Relaxed structures: C2/m Al2O3(100) on P63/mmc K3As(10-11)

4 cells of Al2O3(100) on 1 of K3As(10-11), with [010] along [1-210]; the film is strained by +0.9% and −0.9% in the plane and +0.1% along its normal. The learned potential PET-MAD placed the film on the substrate, for up to three pairs of terminations. DFT then relaxed up to 6 Å on each side of the interface, with the rest of the substrate held and the rest of the film rigid, and the same atoms of each slab alone.

The interface (64 Al, 10 As, 30 K and 96 O atoms), relaxed in r2SCAN+rVV10:
200
Lattice="5.7547 0 0 -2.8774 11.3255 0 0 0 57.6" pbc="T T F"
K -0.018 6.858 6.756
K 2.873 2.447 7.149
K 2.868 10.161 7.075
As -0.004 4.05 8.316
As -0.01 10.052 8.731
K 2.874 5.081 9.492
K 0 1.146 9.683
K 0.004 7.127 10.405
K 2.876 9.278 10.944
K 2.877 0.27 11.8
K 0 4.032 11.806
As 2.877 6.298 12.545
As 0 1.001 13.291
K 2.877 3.267 14.031
K 0 7.029 14.037
K 2.877 9.295 14.777
K 2.877 0.197 15.535
K 0 2.463 16.275
K 2.877 6.226 16.281
As 0 8.491 17.021
As 2.877 3.194 17.767
K 0 5.46 18.506
K 2.877 9.222 18.512
K 2.877 0.163 19.252
K 0 2.39 20.01
K 2.877 4.656 20.75
K 0 8.419 20.756
As 2.877 10.684 21.496
As 0 5.387 22.242
K 0.004 11.282 23.024
K 2.884 7.723 23.129
K 0.005 2.273 23.59
K 2.886 4.53 24.21
K 2.891 10.633 25.399
K 0.015 6.732 25.512
As 2.895 1.627 25.837
As 2.896 7.641 26.861
K 0.018 2.371 27.215
K 0.019 9.857 27.601
K 2.901 4.551 27.75
Al 2.907 7.401 29.541
O 1.462 0.428 29.844
O 4.356 0.428 29.843
O 1.454 2.923 29.829
O 4.364 2.924 29.828
O -1.38 6.048 29.75
O 1.442 6.047 29.752
O -1.346 8.609 29.819
O 1.408 8.609 29.821
Al 2.909 1.658 30.059
Al 0.031 7.303 30.056
Al 0.032 1.639 30.178
Al 1.462 4.538 30.7
Al 4.356 4.538 30.698
Al -1.408 10.147 30.706
Al 1.471 10.148 30.706
O 0.031 4.514 31.707
O 2.909 4.505 31.688
O 0.032 10.214 31.707
O 2.909 10.213 31.701
O 2.909 7.303 31.786
O 0.032 1.654 31.948
O 2.909 1.658 31.891
O 0.031 7.28 31.862
Al -1.441 7.337 32.797
Al 1.504 7.337 32.797
Al 1.486 1.684 32.914
Al 4.333 1.684 32.914
Al 0.032 4.449 33.586
Al 2.909 4.452 33.578
O -1.409 8.899 33.621
O 1.472 8.899 33.621
Al 0.032 10.072 33.579
Al 2.909 10.076 33.578
O 1.475 3.259 33.66
O 4.344 3.258 33.661
O -1.411 5.794 33.745
O 1.475 5.794 33.744
O 1.474 0.121 33.767
O 4.344 0.121 33.767
O 0.032 4.595 35.513
O 2.909 4.595 35.513
O 0.032 10.258 35.513
O 2.909 10.258 35.513
O 0.032 1.492 35.646
O 2.91 1.492 35.646
O 0.032 7.155 35.646
O 2.91 7.155 35.646
Al 1.471 0.299 35.689
Al 4.348 0.299 35.689
Al -1.406 5.962 35.689
Al 1.471 5.962 35.689
Al 0.031 3.06 36.443
Al 2.909 3.06 36.443
Al 0.031 8.723 36.443
Al 2.909 8.723 36.443
O 1.47 3.117 37.436
O 4.347 3.117 37.436
O -1.407 8.779 37.436
O 1.47 8.779 37.436
O 1.47 0.172 37.546
O 4.348 0.172 37.546
O -1.407 5.835 37.546
O 1.47 5.835 37.546
Al 0.031 0.227 38.54
Al 2.909 0.227 38.54
Al 0.031 5.89 38.54
Al 2.909 5.89 38.54
O 0.031 1.797 39.335
O 2.908 1.797 39.335
Al 1.469 2.988 39.293
Al 4.347 2.988 39.293
O 0.031 7.459 39.335
O 2.908 7.459 39.335
Al -1.408 8.651 39.293
Al 1.469 8.651 39.293
O 0.031 4.353 39.469
O 2.909 4.353 39.469
O 0.031 10.016 39.469
O 2.909 10.016 39.469
O 1.47 3.157 41.218
O 4.348 3.157 41.218
O -1.407 8.819 41.218
O 1.47 8.819 41.218
O 1.471 0.053 41.352
O 4.348 0.053 41.352
Al 0.032 4.523 41.394
Al 2.91 4.523 41.394
O -1.407 5.716 41.352
O 1.471 5.716 41.352
Al 0.032 10.186 41.394
Al 2.91 10.186 41.394
Al 1.47 1.621 42.148
Al 4.347 1.621 42.148
Al -1.407 7.284 42.148
Al 1.47 7.284 42.148
O 0.031 1.678 43.141
O 2.909 1.678 43.141
O 0.031 7.341 43.141
O 2.909 7.341 43.141
O 0.032 4.396 43.251
O 2.909 4.396 43.251
O 0.031 10.059 43.251
O 2.909 10.059 43.251
Al 1.47 4.452 44.245
Al 4.348 4.452 44.245
Al -1.407 10.114 44.245
Al 1.47 10.114 44.245
O 1.47 0.358 45.041
O 4.347 0.358 45.041
Al 0.031 1.55 44.998
Al 2.908 1.55 44.998
O -1.408 6.021 45.041
O 1.47 6.021 45.041
Al 0.031 7.212 44.998
Al 2.908 7.212 44.998
O 1.47 2.915 45.174
O 4.347 2.915 45.174
O -1.407 8.577 45.174
O 1.47 8.577 45.174
O 0.028 1.72 46.919
O 2.906 1.72 46.919
O 0.028 7.383 46.919
O 2.906 7.383 46.919
O 0.029 4.256 47.025
O 2.907 4.256 47.025
O 0.029 9.919 47.025
O 2.907 9.919 47.025
Al 1.468 3.074 47.12
Al 4.345 3.074 47.12
Al -1.409 8.737 47.12
Al 1.468 8.737 47.12
Al 0.029 0.163 47.794
Al 2.907 0.163 47.794
Al 0.029 5.825 47.794
Al 2.907 5.825 47.794
O 1.468 0.201 48.772
O 4.345 0.201 48.772
O -1.409 5.864 48.772
O 1.468 5.864 48.772
O 1.469 2.979 49.001
O 4.346 2.979 49.001
O -1.409 8.642 49.001
O 1.469 8.642 49.001
Al 0.03 2.998 50.025
Al 2.908 2.998 50.025
Al 0.03 8.661 50.025
Al 2.908 8.661 50.025
Al 1.468 0.177 50.587
Al 4.346 0.177 50.587
Al -1.409 5.84 50.587
Al 1.468 5.84 50.587
O 0.03 4.606 50.826
O 2.907 4.606 50.826
O 0.03 10.269 50.826
O 2.907 10.269 50.826
O 0.028 1.401 50.851
O 2.906 1.401 50.851
O 0.028 7.064 50.851
O 2.906 7.064 50.851

The slab of P63/mmc K3As(10-11) alone (10 As and 30 K atoms), relaxed in r2SCAN+rVV10:
40
Lattice="5.7547 0 0 -2.8774 11.3255 0 0 0 34.56" pbc="T T F"
K -0.018 6.858 6.661
K 2.868 10.161 6.98
K 2.873 2.447 7.054
As -0.004 4.05 8.221
As -0.01 10.052 8.636
K 2.874 5.081 9.397
K 0 1.146 9.588
K 0.004 7.127 10.31
K 2.876 9.278 10.85
K 2.877 0.27 11.705
K 0 4.032 11.711
As 2.877 6.298 12.45
As 0 1.001 13.196
K 2.877 3.267 13.936
K 0 7.029 13.942
K 2.877 9.295 14.682
K 2.877 0.197 15.44
K 0 2.463 16.18
K 2.877 6.226 16.186
As 0 8.491 16.926
As 2.877 3.194 17.672
K 0 5.46 18.411
K 2.877 9.222 18.418
K 2.877 0.163 19.157
K 0 2.39 19.916
K 2.877 4.656 20.655
K 0 8.419 20.661
As 2.877 10.684 21.401
As 0 5.387 22.147
K 2.883 7.646 22.841
K 2.878 0.059 22.948
K 0.006 2.421 23.748
K 2.882 4.578 24.266
K 2.88 10.543 24.985
K 0.012 6.63 25.193
As 2.88 1.652 25.966
As 2.89 7.664 26.362
K 0.01 9.28 27.513
K 0.007 1.545 27.618
K 2.898 4.853 27.899

The strained slab of C2/m Al2O3(100) alone (64 Al and 96 O atoms), relaxed in r2SCAN+rVV10:
160
Lattice="5.7547 0 0 -2.8774 11.3255 0 0 0 34.56" pbc="T T F"
O 1.476 0.46 6.774
O 4.353 0.46 6.774
O 1.476 2.923 6.8
O 4.353 2.922 6.799
O -1.402 6.122 6.774
O 1.475 6.122 6.774
O -1.402 8.585 6.8
O 1.476 8.585 6.8
Al 0.037 1.687 7.032
Al 2.914 1.687 7.032
Al 0.037 7.35 7.032
Al 2.914 7.349 7.032
Al 1.476 4.528 7.598
Al 4.353 4.528 7.598
Al -1.402 10.191 7.598
Al 1.476 10.191 7.598
O 0.037 4.546 8.621
O 2.914 4.546 8.621
O 0.037 10.209 8.621
O 2.914 10.209 8.621
O 0.037 1.66 8.848
O 2.914 1.66 8.848
O 0.037 7.323 8.848
O 2.914 7.323 8.848
Al 1.475 1.699 9.827
Al 4.353 1.699 9.827
Al -1.402 7.361 9.827
Al 1.475 7.361 9.827
Al 0.037 4.45 10.502
Al 2.914 4.45 10.503
Al 0.037 10.113 10.503
Al 2.914 10.113 10.503
O 1.475 3.27 10.587
O 4.353 3.271 10.587
O -1.402 8.933 10.587
O 1.476 8.933 10.587
O 1.476 0.139 10.698
O 4.353 0.139 10.698
O -1.402 5.802 10.698
O 1.475 5.802 10.699
O 0.036 4.607 12.449
O 2.914 4.607 12.449
O 0.036 10.27 12.449
O 2.914 10.27 12.449
Al 1.476 0.311 12.625
Al 4.353 0.311 12.625
O 0.037 1.504 12.583
O 2.914 1.504 12.583
Al -1.402 5.974 12.625
Al 1.476 5.974 12.625
O 0.037 7.167 12.583
O 2.914 7.167 12.583
Al 0.036 3.072 13.379
Al 2.914 3.072 13.379
Al 0.036 8.735 13.379
Al 2.914 8.735 13.379
O 1.475 3.129 14.372
O 4.352 3.129 14.372
O -1.403 8.791 14.372
O 1.475 8.791 14.372
O 1.475 0.184 14.483
O 4.353 0.184 14.483
O -1.402 5.847 14.483
O 1.475 5.847 14.483
Al 0.036 0.24 15.477
Al 2.914 0.24 15.477
Al 0.036 5.902 15.477
Al 2.914 5.902 15.477
Al 1.474 3 16.23
Al 4.351 3 16.23
Al -1.403 8.663 16.23
Al 1.474 8.663 16.23
O 0.036 1.809 16.272
O 2.913 1.809 16.272
O 0.036 7.472 16.272
O 2.913 7.472 16.272
O 0.036 4.365 16.406
O 2.914 4.365 16.406
O 0.036 10.028 16.406
O 2.913 10.028 16.406
O 1.475 3.169 18.154
O 4.353 3.169 18.154
O -1.402 8.832 18.154
O 1.475 8.832 18.154
O 1.476 0.066 18.288
O 4.353 0.066 18.288
Al 0.037 4.536 18.331
Al 2.915 4.536 18.331
O -1.402 5.728 18.288
O 1.476 5.728 18.288
Al 0.037 10.198 18.331
Al 2.915 10.198 18.331
Al 1.475 1.634 19.084
Al 4.352 1.634 19.084
Al -1.403 7.296 19.084
Al 1.475 7.296 19.084
O 0.036 1.69 20.078
O 2.913 1.69 20.078
O 0.036 7.353 20.078
O 2.913 7.353 20.078
O 0.036 4.409 20.188
O 2.914 4.409 20.188
O 0.036 10.071 20.188
O 2.914 10.071 20.188
Al 1.475 4.464 21.182
Al 4.353 4.464 21.182
Al -1.402 10.126 21.182
Al 1.475 10.126 21.182
Al 0.035 1.562 21.935
Al 2.913 1.562 21.935
Al 0.035 7.224 21.935
Al 2.913 7.224 21.935
O 1.474 0.37 21.977
O 4.352 0.37 21.977
O -1.403 6.033 21.977
O 1.474 6.033 21.977
O 1.475 2.927 22.111
O 4.352 2.927 22.111
O -1.403 8.59 22.111
O 1.475 8.59 22.111
O 0.033 1.732 23.855
O 2.911 1.732 23.855
O 0.033 7.395 23.855
O 2.91 7.395 23.855
O 0.034 4.268 23.961
O 2.911 4.268 23.961
O 0.034 9.931 23.961
O 2.911 9.931 23.961
Al 1.473 3.086 24.057
Al 4.35 3.086 24.057
Al -1.404 8.749 24.057
Al 1.473 8.749 24.057
Al 0.034 0.175 24.73
Al 2.911 0.175 24.73
Al 0.034 5.838 24.73
Al 2.911 5.838 24.73
O 1.473 0.214 25.708
O 4.35 0.214 25.708
O -1.404 5.876 25.708
O 1.473 5.876 25.708
O 1.474 2.992 25.938
O 4.351 2.992 25.938
O -1.404 8.654 25.938
O 1.474 8.654 25.938
Al 0.035 3.01 26.962
Al 2.913 3.01 26.962
Al 0.035 8.673 26.962
Al 2.913 8.673 26.962
Al 1.473 0.189 27.524
Al 4.351 0.189 27.524
Al -1.404 5.852 27.524
Al 1.473 5.852 27.524
O 0.033 1.414 27.787
O 2.911 1.414 27.787
O 0.034 4.619 27.762
O 2.912 4.619 27.762
O 0.033 7.076 27.787
O 2.911 7.076 27.787
O 0.034 10.281 27.762
O 2.912 10.281 27.762
